Relaxed structures from a DFT study of the fcc Ir(111) / one sheet of 2H-TaS2 / fcc Ir(111) junction

They can include metastable forms and reference structures, such as a clean host or a free molecule. Learned potentials proposed many of the starting structures, and made any amorphous part.

The stack (Ir130S18Ta9), relaxed in r2SCAN+rVV10 under constraints:
157
Lattice="9.8733 0 0 -4.9366 8.5505 0 0 0 39" pbc="T T F"
Ir 5.696 0.219 6.5
Ir 3.038 0.877 6.5
Ir 0.38 1.535 6.5
Ir 7.595 2.192 6.5
Ir 4.937 2.85 6.5
Ir 2.278 3.508 6.5
Ir -0.38 4.166 6.5
Ir 6.835 4.823 6.5
Ir 4.177 5.481 6.5
Ir 1.519 6.139 6.5
Ir -1.139 6.797 6.5
Ir -3.797 7.454 6.5
Ir 3.418 8.112 6.5
Ir 1.519 0.438 8.702
Ir 8.734 1.096 8.702
Ir 6.076 1.754 8.702
Ir 3.418 2.412 8.702
Ir 0.759 3.069 8.702
Ir -1.899 3.727 8.702
Ir 5.316 4.385 8.702
Ir 2.658 5.043 8.702
Ir 0 5.7 8.702
Ir -2.658 6.358 8.702
Ir 4.557 7.016 8.702
Ir 1.899 7.674 8.702
Ir -0.759 8.331 8.702
Ir 9.868 0 10.889
Ir 7.22 0.658 10.896
Ir 4.562 1.313 10.885
Ir 1.898 1.979 10.886
Ir -0.763 2.634 10.893
Ir 6.458 3.29 10.893
Ir 3.799 3.951 10.89
Ir 1.136 4.61 10.896
Ir -1.522 5.259 10.893
Ir 5.692 5.915 10.895
Ir 3.037 6.578 10.88
Ir 0.381 7.231 10.889
Ir -2.284 7.89 10.885
Ir 3.038 0.878 13.033
Ir 5.709 0.198 13.091
Ir 0.395 1.574 13.097
Ir 7.621 2.195 13.126
Ir 4.963 2.818 13.096
Ir 2.291 3.53 13.09
Ir -0.396 4.187 13.126
Ir 6.825 4.8 13.126
Ir 4.183 5.469 13.082
Ir 1.504 6.141 13.082
Ir -1.181 6.791 13.097
Ir -3.822 7.455 13.092
Ir 3.427 8.124 13.082
Ir 1.554 0.458 15.201
Ir 3.416 2.376 15.199
Ir 2.665 5.055 15.228
Ir 4.545 7.018 15.228
Ir 1.905 7.663 15.228
Ir -0.79 8.353 15.199
Ir 8.826 1.097 15.306
Ir 6.112 1.682 15.296
Ir 0.804 3.139 15.297
Ir 5.269 4.307 15.305
Ir -0.046 5.781 15.306
Ir -2.74 6.364 15.296
Ir -1.9 3.728 15.358
S 3.028 0.873 17.346
S 3.029 6.575 17.358
S 6.318 0.988 17.549
S -3.45 6.524 17.548
S -0.42 0.942 17.563
S 1.292 3.664 17.55
S 4.815 3.832 17.561
S -0.235 6.404 17.562
S -1.904 3.726 17.696
Ta 1.404 1.793 19.041
Ta 4.64 1.825 19.038
Ta 3.062 4.682 19.013
Ta 1.377 7.495 19.014
Ta 4.656 7.548 19.012
Ta -1.886 7.558 19.04
Ta 7.912 1.841 19.247
Ta -0.245 4.619 19.248
Ta 6.365 4.716 19.246
S 6.17 0.76 20.643
S 3.032 0.876 20.584
S 1.564 3.652 20.644
S 3.032 6.574 20.618
S -3.575 6.766 20.643
S -0.202 0.917 20.654
S 4.685 3.652 20.652
S -0.326 6.607 20.654
S -1.907 3.726 20.917
Ir 5.743 0.28 22.908
Ir 3.033 0.878 22.885
Ir 0.329 1.452 22.909
Ir 4.882 2.934 22.907
Ir 2.196 3.524 22.908
Ir -1.047 6.799 22.908
Ir -3.774 7.381 22.908
Ir 7.594 2.202 22.976
Ir -0.393 4.166 22.976
Ir 6.837 4.817 22.975
Ir 4.138 5.506 23.013
Ir 1.552 6.16 23.013
Ir 3.411 8.072 23.015
Ir 7.221 0.681 25.12
Ir 4.54 1.34 25.087
Ir 1.88 1.952 25.087
Ir -0.756 2.619 25.126
Ir 6.436 3.29 25.126
Ir 3.753 3.942 25.117
Ir 1.11 4.603 25.119
Ir -1.515 5.275 25.126
Ir 5.706 5.9 25.119
Ir 0.391 7.273 25.118
Ir -2.257 7.891 25.087
Ir -4.916 8.52 25.118
Ir 3.033 6.578 25.171
Ir 1.515 0.438 27.317
Ir 8.732 1.102 27.322
Ir 6.069 1.759 27.315
Ir 3.409 2.412 27.317
Ir 0.751 3.067 27.315
Ir -1.904 3.728 27.327
Ir 5.314 4.38 27.322
Ir 2.65 5.041 27.326
Ir -0.011 5.701 27.323
Ir -2.659 6.357 27.315
Ir 4.555 7.014 27.326
Ir 1.894 7.678 27.326
Ir -0.765 8.335 27.316
Ir 5.692 0.219 29.509
Ir 3.034 0.877 29.509
Ir 0.375 1.535 29.509
Ir 7.591 2.193 29.509
Ir 4.932 2.85 29.509
Ir 2.274 3.508 29.509
Ir -0.384 4.166 29.509
Ir 6.831 4.824 29.509
Ir 4.173 5.481 29.509
Ir 1.515 6.139 29.509
Ir -1.144 6.797 29.509
Ir -3.802 7.455 29.509
Ir 3.413 8.112 29.509
Ir 9.869 0 31.711
Ir 7.211 0.658 31.711
Ir 4.553 1.316 31.711
Ir 1.894 1.973 31.711
Ir -0.764 2.631 31.711
Ir 6.451 3.289 31.711
Ir 3.793 3.947 31.711
Ir 1.135 4.604 31.711
Ir -1.523 5.262 31.711
Ir 5.692 5.92 31.711
Ir 3.034 6.578 31.711
Ir 0.375 7.235 31.711
Ir -2.283 7.893 31.711

The stack (Ir130S18Ta9), relaxed in r2SCAN+rVV10 under constraints:
157
Lattice="9.8733 0 0 -4.9366 8.5505 0 0 0 39" pbc="T T F"
Ir 5.696 0.219 6.5
Ir 3.038 0.877 6.5
Ir 0.38 1.535 6.5
Ir 7.595 2.192 6.5
Ir 4.937 2.85 6.5
Ir 2.278 3.508 6.5
Ir -0.38 4.166 6.5
Ir 6.835 4.823 6.5
Ir 4.177 5.481 6.5
Ir 1.519 6.139 6.5
Ir -1.139 6.797 6.5
Ir -3.797 7.454 6.5
Ir 3.418 8.112 6.5
Ir 1.519 0.438 8.702
Ir 8.734 1.096 8.702
Ir 6.076 1.754 8.702
Ir 3.418 2.412 8.702
Ir 0.759 3.069 8.702
Ir -1.899 3.727 8.702
Ir 5.316 4.385 8.702
Ir 2.658 5.043 8.702
Ir 0 5.7 8.702
Ir -2.658 6.358 8.702
Ir 4.557 7.016 8.702
Ir 1.899 7.674 8.702
Ir -0.759 8.331 8.702
Ir 0.003 0.006 10.886
Ir 7.211 0.664 10.896
Ir 4.553 1.314 10.892
Ir 1.896 1.972 10.898
Ir -0.761 2.632 10.882
Ir 6.454 3.286 10.893
Ir 3.792 3.944 10.886
Ir 1.133 4.602 10.889
Ir -1.513 5.262 10.893
Ir 5.701 5.914 10.889
Ir 3.035 6.582 10.883
Ir 0.378 7.238 10.896
Ir -2.276 7.894 10.892
Ir 4.169 5.484 13.038
Ir 5.683 0.242 13.125
Ir 3.035 0.856 13.127
Ir 0.39 1.52 13.081
Ir 7.576 2.199 13.089
Ir 4.897 2.848 13.109
Ir 2.258 3.503 13.1
Ir -0.376 4.172 13.077
Ir 6.835 4.801 13.097
Ir 1.535 6.168 13.096
Ir -1.109 6.794 13.123
Ir -3.761 7.422 13.085
Ir 3.427 8.141 13.077
Ir 8.745 1.11 15.233
Ir 0.741 3.053 15.229
Ir -1.905 3.724 15.225
Ir 5.263 4.432 15.236
Ir 2.689 5.073 15.212
Ir 4.559 7.01 15.168
Ir 1.487 0.355 15.297
Ir 6.036 1.833 15.321
Ir 3.338 2.408 15.322
Ir 0.093 5.685 15.294
Ir -2.627 6.285 15.281
Ir 1.95 7.73 15.286
Ir -0.754 8.322 15.35
S -0.656 2.506 17.362
S 4.294 5.199 17.427
S 0.781 5.422 17.535
S -2.354 5.476 17.52
S 2.48 8.15 17.522
S -3.86 8.318 17.542
S 5.933 2.371 17.603
S 2.753 2.486 17.612
S -0.722 8.242 17.674
Ta 9.203 0.597 18.979
Ta 7.58 3.435 19.024
Ta 0.969 3.476 19.023
Ta 2.587 6.272 19.006
Ta 5.832 6.301 19.026
Ta 5.904 0.56 19.218
Ta 4.311 3.433 19.198
Ta -0.767 6.337 19.19
Ta 2.627 0.652 19.265
S -0.577 2.446 20.587
S -2.511 5.28 20.645
S 4.186 5.403 20.602
S 0.96 5.452 20.635
S -4.05 8.129 20.614
S 2.717 8.151 20.592
S 6.091 2.457 20.755
S 2.559 2.675 20.757
S -0.727 8.186 20.862
Ir 5.333 0.314 22.949
Ir -0.041 1.734 22.892
Ir 7.199 2.343 22.941
Ir 1.969 3.586 22.937
Ir 6.583 5.003 22.904
Ir 3.889 5.593 22.883
Ir 1.179 6.171 22.9
Ir -4.139 7.656 22.881
Ir 3.037 8.229 22.876
Ir 2.682 1.024 22.968
Ir 4.628 2.991 22.962
Ir -0.72 4.293 23.023
Ir -1.447 6.932 22.961
Ir 9.509 0.143 25.072
Ir 6.861 0.77 25.093
Ir 4.22 1.449 25.123
Ir 1.54 2.089 25.101
Ir -1.139 2.752 25.112
Ir 6.114 3.449 25.106
Ir 3.482 4.082 25.102
Ir 0.827 4.7 25.111
Ir -1.842 5.418 25.123
Ir 5.37 6.077 25.075
Ir 2.711 6.69 25.073
Ir 0.064 7.346 25.106
Ir -2.625 8.037 25.105
Ir 1.179 0.569 27.3
Ir 8.393 1.227 27.305
Ir 5.733 1.882 27.307
Ir 3.08 2.541 27.307
Ir 0.426 3.193 27.306
Ir 7.63 3.858 27.304
Ir 4.979 4.519 27.303
Ir 2.325 5.17 27.3
Ir -0.333 5.837 27.309
Ir -2.996 6.495 27.301
Ir 4.217 7.15 27.301
Ir 1.56 7.8 27.3
Ir -1.097 8.467 27.307
Ir 5.358 0.35 29.492
Ir 2.7 1.008 29.492
Ir 0.042 1.665 29.492
Ir 7.257 2.323 29.492
Ir 4.599 2.981 29.492
Ir 1.941 3.638 29.492
Ir -0.718 4.296 29.492
Ir 6.497 4.954 29.492
Ir 3.839 5.612 29.492
Ir 1.181 6.269 29.492
Ir -1.477 6.927 29.492
Ir -4.135 7.585 29.492
Ir 3.08 8.243 29.492
Ir 9.535 0.131 31.694
Ir 6.877 0.788 31.694
Ir 4.219 1.446 31.694
Ir 1.561 2.104 31.694
Ir -1.097 2.762 31.694
Ir 6.118 3.419 31.694
Ir 3.459 4.077 31.694
Ir 0.801 4.735 31.694
Ir -1.857 5.392 31.694
Ir 5.358 6.05 31.694
Ir 2.7 6.708 31.694
Ir 0.042 7.366 31.694
Ir -2.616 8.023 31.694

The stack (Ir130S18Ta9), relaxed in r2SCAN+rVV10 under constraints:
157
Lattice="9.8733 0 0 -4.9366 8.5505 0 0 0 39" pbc="T T F"
Ir 5.696 0.219 6.5
Ir 3.038 0.877 6.5
Ir 0.38 1.535 6.5
Ir 7.595 2.192 6.5
Ir 4.937 2.85 6.5
Ir 2.278 3.508 6.5
Ir -0.38 4.166 6.5
Ir 6.835 4.823 6.5
Ir 4.177 5.481 6.5
Ir 1.519 6.139 6.5
Ir -1.139 6.797 6.5
Ir -3.797 7.454 6.5
Ir 3.418 8.112 6.5
Ir 1.519 0.438 8.702
Ir 8.734 1.096 8.702
Ir 6.076 1.754 8.702
Ir 3.418 2.412 8.702
Ir 0.759 3.069 8.702
Ir -1.899 3.727 8.702
Ir 5.316 4.385 8.702
Ir 2.658 5.043 8.702
Ir 0 5.7 8.702
Ir -2.658 6.358 8.702
Ir 4.557 7.016 8.702
Ir 1.899 7.674 8.702
Ir -0.759 8.331 8.702
Ir 9.868 0.004 10.895
Ir 7.211 0.659 10.897
Ir 4.555 1.31 10.895
Ir 1.898 1.974 10.875
Ir -0.762 2.629 10.883
Ir 6.451 3.289 10.89
Ir 3.795 3.95 10.883
Ir 1.144 4.607 10.895
Ir -1.518 5.258 10.89
Ir 5.698 5.923 10.89
Ir 3.039 6.579 10.898
Ir 0.379 7.233 10.898
Ir -2.276 7.893 10.883
Ir 5.687 0.2 13.134
Ir 3.05 0.864 13.063
Ir 0.362 1.531 13.063
Ir 7.558 2.189 13.102
Ir 4.914 2.859 13.089
Ir 2.284 3.525 13.062
Ir -0.376 4.142 13.088
Ir 6.835 4.825 13.063
Ir 4.192 5.515 13.102
Ir 1.541 6.141 13.133
Ir -1.118 6.768 13.102
Ir -3.778 7.472 13.088
Ir 3.404 8.131 13.134
Ir 1.521 0.465 15.199
Ir 3.397 2.403 15.197
Ir 0.779 3.057 15.197
Ir -1.93 3.749 15.228
Ir 5.35 4.404 15.228
Ir -2.659 6.323 15.227
Ir 8.681 1.173 15.3
Ir 5.98 1.765 15.306
Ir 2.75 5.05 15.299
Ir 0.04 5.613 15.305
Ir 4.613 7.095 15.306
Ir -0.799 8.249 15.298
Ir 1.898 7.674 15.362
S 1.896 1.965 17.332
S 6.831 4.82 17.381
S 5.349 1.907 17.566
S 8.487 1.868 17.551
S 3.449 4.864 17.551
S 0.227 4.992 17.565
S 5.051 7.563 17.566
S -1.309 7.729 17.55
S 1.897 7.671 17.701
Ta 0.288 1.023 19.038
Ta 3.52 1.052 19.038
Ta 1.879 3.834 19.036
Ta 5.212 3.847 19.028
Ta -1.387 3.903 19.025
Ta -3.073 6.711 19.025
Ta 6.891 1.009 19.246
Ta 3.502 6.676 19.246
Ta 0.232 6.777 19.247
S 1.896 1.969 20.583
S 8.632 2.085 20.646
S 3.563 4.629 20.646
S 6.835 4.823 20.641
S -1.572 7.746 20.647
S 5.126 1.924 20.656
S 0.323 4.789 20.653
S 5.177 7.746 20.655
S 1.898 7.671 20.914
Ir 4.598 1.394 22.909
Ir 1.892 1.968 22.886
Ir -0.816 2.565 22.91
Ir 3.762 4.015 22.91
Ir 1.036 4.598 22.908
Ir -2.208 7.874 22.91
Ir 4.979 8.462 22.908
Ir 7.205 0.644 22.978
Ir 6.451 3.324 23.016
Ir -1.565 5.237 23.014
Ir 5.723 5.89 23.015
Ir 3.025 6.579 22.978
Ir 0.381 7.231 22.978
Ir 5.682 0.227 25.128
Ir 3.045 0.894 25.088
Ir 0.385 1.506 25.089
Ir 7.577 2.165 25.122
Ir 4.905 2.877 25.119
Ir 2.245 3.505 25.088
Ir -0.402 4.124 25.119
Ir 4.156 5.496 25.121
Ir 1.503 6.122 25.128
Ir -1.122 6.793 25.12
Ir -3.764 7.454 25.119
Ir 3.426 8.106 25.128
Ir 6.828 4.818 25.173
Ir 1.516 0.434 27.319
Ir 8.729 1.087 27.317
Ir 6.066 1.744 27.324
Ir 3.41 2.408 27.319
Ir 0.753 3.062 27.318
Ir -1.905 3.719 27.327
Ir 5.306 4.382 27.328
Ir 2.647 5.039 27.317
Ir 0 5.696 27.324
Ir -2.661 6.355 27.327
Ir 4.548 7.016 27.324
Ir 1.893 7.668 27.329
Ir -0.762 8.329 27.317
Ir 7.208 0.653 29.51
Ir 4.55 1.311 29.51
Ir 1.892 1.969 29.51
Ir -0.767 2.626 29.51
Ir 6.448 3.284 29.51
Ir 3.79 3.942 29.51
Ir 1.132 4.6 29.51
Ir -1.526 5.257 29.51
Ir 5.689 5.915 29.51
Ir 3.031 6.573 29.51
Ir 0.373 7.231 29.51
Ir -2.286 7.888 29.51
Ir 4.929 8.546 29.51
Ir 5.689 0.215 31.712
Ir 3.031 0.873 31.712
Ir 0.373 1.53 31.712
Ir 7.588 2.188 31.712
Ir 4.929 2.846 31.712
Ir 2.271 3.503 31.712
Ir -0.387 4.161 31.712
Ir 6.828 4.819 31.712
Ir 4.17 5.477 31.712
Ir 1.512 6.134 31.712
Ir -1.146 6.792 31.712
Ir -3.805 7.45 31.712
Ir 3.411 8.108 31.712

The stack (Ir129S18Ta9), relaxed in r2SCAN+rVV10 under constraints:
156
Lattice="9.8733 0 0 -4.9366 8.5505 0 0 0 39" pbc="T T F"
Ir 5.696 0.219 6.5
Ir 3.038 0.877 6.5
Ir 0.38 1.535 6.5
Ir 7.595 2.192 6.5
Ir 4.937 2.85 6.5
Ir 2.278 3.508 6.5
Ir -0.38 4.166 6.5
Ir 6.835 4.823 6.5
Ir 4.177 5.481 6.5
Ir 1.519 6.139 6.5
Ir -1.139 6.797 6.5
Ir -3.797 7.454 6.5
Ir 3.418 8.112 6.5
Ir 1.519 0.438 8.702
Ir 8.734 1.096 8.702
Ir 6.076 1.754 8.702
Ir 3.418 2.412 8.702
Ir 0.759 3.069 8.702
Ir -1.899 3.727 8.702
Ir 5.316 4.385 8.702
Ir 2.658 5.043 8.702
Ir 0 5.7 8.702
Ir -2.658 6.358 8.702
Ir 4.557 7.016 8.702
Ir 1.899 7.674 8.702
Ir -0.759 8.331 8.702
Ir 7.214 0.658 10.881
Ir 4.56 1.312 10.889
Ir 1.895 1.969 10.883
Ir -0.767 2.632 10.885
Ir 6.457 3.289 10.898
Ir 3.801 3.945 10.886
Ir 1.141 4.611 10.89
Ir -1.522 5.266 10.892
Ir 5.697 5.92 10.891
Ir 3.04 6.579 10.893
Ir 0.376 7.242 10.892
Ir -2.282 7.892 10.896
Ir 4.931 8.546 10.895
Ir 2.28 3.5 13.038
Ir 5.69 0.219 13.076
Ir 3.005 0.877 13.096
Ir 0.349 1.529 13.077
Ir 7.605 2.209 13.081
Ir 4.952 2.835 13.099
Ir -0.369 4.215 13.085
Ir 6.854 4.833 13.127
Ir 4.198 5.449 13.111
Ir 1.54 6.15 13.098
Ir -1.152 6.824 13.122
Ir -3.812 7.434 13.125
Ir 3.422 8.094 13.089
Ir 8.719 1.103 15.232
Ir 6.102 1.746 15.231
Ir 3.379 2.42 15.208
Ir 0.764 3.075 15.167
Ir 2.644 4.971 15.243
Ir 1.906 7.671 15.222
Ir 1.445 0.459 15.284
Ir -1.81 3.745 15.297
Ir 5.36 4.321 15.318
Ir 0.048 5.767 15.284
Ir -2.652 6.372 15.348
Ir 4.508 6.945 15.322
Ir -0.789 8.42 15.294
S 7.256 0.829 17.37
S 2.44 3.799 17.431
S 4.022 0.608 17.531
S 0.8 0.721 17.517
S -1.105 3.688 17.544
S 0.598 6.414 17.531
S 5.577 3.789 17.604
S 4.098 6.606 17.606
S -2.603 6.452 17.673
Ta -0.958 1.774 18.988
Ta 2.381 1.765 18.979
Ta 5.601 1.759 19.024
Ta 0.707 4.544 19.043
Ta 2.342 7.491 19.016
Ta 3.989 4.668 19.189
Ta -0.945 7.359 19.204
Ta -4.184 7.48 19.222
Ta -2.651 4.597 19.259
S 3.901 0.774 20.608
S 0.703 0.943 20.573
S 7.252 0.905 20.59
S 2.347 3.582 20.58
S 0.859 6.382 20.645
S -0.9 3.623 20.655
S 3.955 6.696 20.749
S 5.549 3.561 20.76
S -2.55 6.423 20.903
Ir 0.524 1.211 22.844
Ir 2.387 3.271 22.849
Ir 3.264 0.641 22.86
Ir 7.722 1.778 22.877
Ir 5.124 2.654 22.901
Ir -0.291 3.82 22.883
Ir 4.255 5.218 22.905
Ir 1.557 5.886 22.88
Ir -1.016 6.543 22.907
Ir -3.62 7.178 22.912
Ir 3.566 7.761 22.915
Ir 0.899 8.491 22.978
Ir 2.041 1.697 25.032
Ir -0.652 2.332 25.024
Ir 6.61 3.027 25.024
Ir 3.945 3.684 25.034
Ir 1.233 4.31 25.036
Ir -1.42 4.954 25.022
Ir 5.85 5.613 25.028
Ir -2.146 7.6 25.04
Ir 7.378 0.345 25.07
Ir 4.712 1.077 25.06
Ir 3.146 6.263 25.055
Ir 0.477 6.953 25.071
Ir 5.095 8.248 25.053
Ir 1.654 0.15 27.248
Ir 3.552 2.128 27.248
Ir -1.769 3.448 27.244
Ir 5.456 4.1 27.247
Ir -2.533 6.061 27.249
Ir 2.038 7.381 27.249
Ir 8.863 0.814 27.258
Ir 6.209 1.468 27.258
Ir 0.89 2.783 27.252
Ir 2.797 4.753 27.254
Ir 0.132 5.413 27.252
Ir 4.689 6.729 27.257
Ir -0.639 8.038 27.256
Ir 3.171 0.589 29.437
Ir 0.512 1.247 29.437
Ir 7.727 1.904 29.437
Ir 5.069 2.562 29.437
Ir 2.411 3.22 29.437
Ir -0.247 3.878 29.437
Ir 6.968 4.535 29.437
Ir 4.31 5.193 29.437
Ir 1.652 5.851 29.437
Ir -1.007 6.509 29.437
Ir -3.665 7.166 29.437
Ir 3.55 7.824 29.437
Ir 0.892 8.482 29.437
Ir 7.348 0.37 31.639
Ir 4.69 1.027 31.639
Ir 2.031 1.685 31.639
Ir -0.627 2.343 31.639
Ir 6.588 3.001 31.639
Ir 3.93 3.658 31.639
Ir 1.272 4.316 31.639
Ir -1.386 4.974 31.639
Ir 5.829 5.632 31.639
Ir 3.171 6.289 31.639
Ir 0.512 6.947 31.639
Ir -2.146 7.605 31.639
Ir 5.069 8.262 31.639

The stack (Ir128S18Ta9), relaxed in r2SCAN+rVV10 under constraints:
155
Lattice="9.8733 0 0 -4.9366 8.5505 0 0 0 39" pbc="T T F"
Ir 5.696 0.219 6.5
Ir 3.038 0.877 6.5
Ir 0.38 1.535 6.5
Ir 7.595 2.192 6.5
Ir 4.937 2.85 6.5
Ir 2.278 3.508 6.5
Ir -0.38 4.166 6.5
Ir 6.835 4.823 6.5
Ir 4.177 5.481 6.5
Ir 1.519 6.139 6.5
Ir -1.139 6.797 6.5
Ir -3.797 7.454 6.5
Ir 3.418 8.112 6.5
Ir 1.519 0.438 8.702
Ir 8.734 1.096 8.702
Ir 6.076 1.754 8.702
Ir 3.418 2.412 8.702
Ir 0.759 3.069 8.702
Ir -1.899 3.727 8.702
Ir 5.316 4.385 8.702
Ir 2.658 5.043 8.702
Ir 0 5.7 8.702
Ir -2.658 6.358 8.702
Ir 4.557 7.016 8.702
Ir 1.899 7.674 8.702
Ir -0.759 8.331 8.702
Ir 0.002 0.005 10.89
Ir 7.213 0.663 10.896
Ir 4.553 1.316 10.893
Ir 1.894 1.97 10.896
Ir -0.761 2.632 10.884
Ir 6.458 3.284 10.889
Ir 3.794 3.945 10.883
Ir 1.132 4.604 10.887
Ir -1.515 5.261 10.896
Ir 5.699 5.918 10.884
Ir 3.038 6.582 10.886
Ir 0.378 7.239 10.894
Ir -2.277 7.892 10.894
Ir 4.177 5.479 13.038
Ir 5.683 0.245 13.122
Ir 3.025 0.858 13.123
Ir 0.385 1.52 13.086
Ir 7.583 2.192 13.086
Ir 4.899 2.847 13.092
Ir 2.252 3.506 13.089
Ir -0.372 4.18 13.084
Ir 6.85 4.805 13.093
Ir 1.533 6.179 13.09
Ir -1.114 6.797 13.125
Ir -3.775 7.421 13.096
Ir 3.429 8.131 13.093
Ir 8.739 1.097 15.238
Ir 0.746 3.07 15.235
Ir -1.89 3.721 15.238
Ir 5.282 4.407 15.197
Ir 2.688 5.059 15.188
Ir 4.55 6.965 15.207
Ir 1.475 0.358 15.3
Ir 6.029 1.84 15.301
Ir 3.34 2.434 15.299
Ir 0.098 5.708 15.304
Ir -2.625 6.286 15.305
Ir 1.945 7.737 15.299
Ir -0.758 8.337 15.329
S -0.709 2.688 17.292
S 4.203 5.547 17.544
S -3.952 8.419 17.547
S 2.729 2.625 17.562
S 5.844 2.569 17.553
S 0.826 5.56 17.567
S -2.399 5.693 17.573
S 2.374 8.248 17.555
S -0.757 8.364 17.636
Ta 9.072 0.777 18.919
Ta 0.946 3.592 18.984
Ta 7.517 3.634 18.958
Ta 2.571 0.778 19.169
Ta 5.791 0.759 19.183
Ta 4.233 3.647 19.185
Ta 2.554 6.437 19.186
Ta -0.719 6.506 19.193
Ta 5.813 6.491 19.163
S -0.719 2.646 20.474
S -2.301 5.419 20.646
S -4.19 8.433 20.585
S 2.549 8.448 20.633
S 2.524 2.676 20.688
S 5.941 2.744 20.661
S 0.933 5.397 20.684
S 4.248 5.505 20.835
S -0.871 8.357 20.873
Ir -0.644 2.549 22.779
Ir 5.802 5.806 22.841
Ir -4.708 8.452 22.822
Ir 7.402 0.484 22.858
Ir 4.759 1.026 22.878
Ir 2.062 1.951 22.853
Ir 6.571 3.082 22.861
Ir 1.201 4.618 22.864
Ir -1.506 5.146 22.86
Ir 3.178 6.425 22.857
Ir -2.1 7.794 22.915
Ir 1.673 0.368 25.003
Ir 8.892 0.981 24.994
Ir 6.194 1.597 24.984
Ir 3.572 2.319 24.963
Ir 0.902 2.99 24.97
Ir -1.788 3.587 24.993
Ir 5.418 4.245 24.98
Ir 2.789 4.913 24.961
Ir 0.094 5.612 24.983
Ir -2.548 6.256 24.999
Ir 4.682 6.876 24.975
Ir 2.013 7.509 24.973
Ir -0.581 8.188 25.016
Ir 5.83 0.1 27.207
Ir 3.17 0.758 27.202
Ir 0.514 1.417 27.204
Ir 7.732 2.071 27.203
Ir 5.067 2.738 27.193
Ir 2.418 3.391 27.186
Ir -0.24 4.046 27.199
Ir 6.969 4.699 27.2
Ir 4.305 5.355 27.2
Ir 1.649 6.02 27.2
Ir -1.006 6.676 27.197
Ir -3.675 7.326 27.195
Ir 3.557 7.987 27.188
Ir 7.349 0.537 29.381
Ir 4.691 1.194 29.381
Ir 2.032 1.852 29.381
Ir -0.626 2.51 29.381
Ir 6.589 3.167 29.381
Ir 3.931 3.825 29.381
Ir 1.273 4.483 29.381
Ir -1.385 5.141 29.381
Ir 5.83 5.798 29.381
Ir 3.172 6.456 29.381
Ir 0.513 7.114 29.381
Ir -2.145 7.772 29.381
Ir -4.803 8.429 29.381
Ir 1.653 0.317 31.583
Ir 8.868 0.975 31.583
Ir 6.21 1.633 31.583
Ir 3.551 2.29 31.583
Ir 0.893 2.948 31.583
Ir -1.765 3.606 31.583
Ir 5.45 4.264 31.583
Ir 2.792 4.921 31.583
Ir 0.134 5.579 31.583
Ir -2.525 6.237 31.583
Ir 4.691 6.895 31.583
Ir 2.032 7.552 31.583
Ir -0.626 8.21 31.583
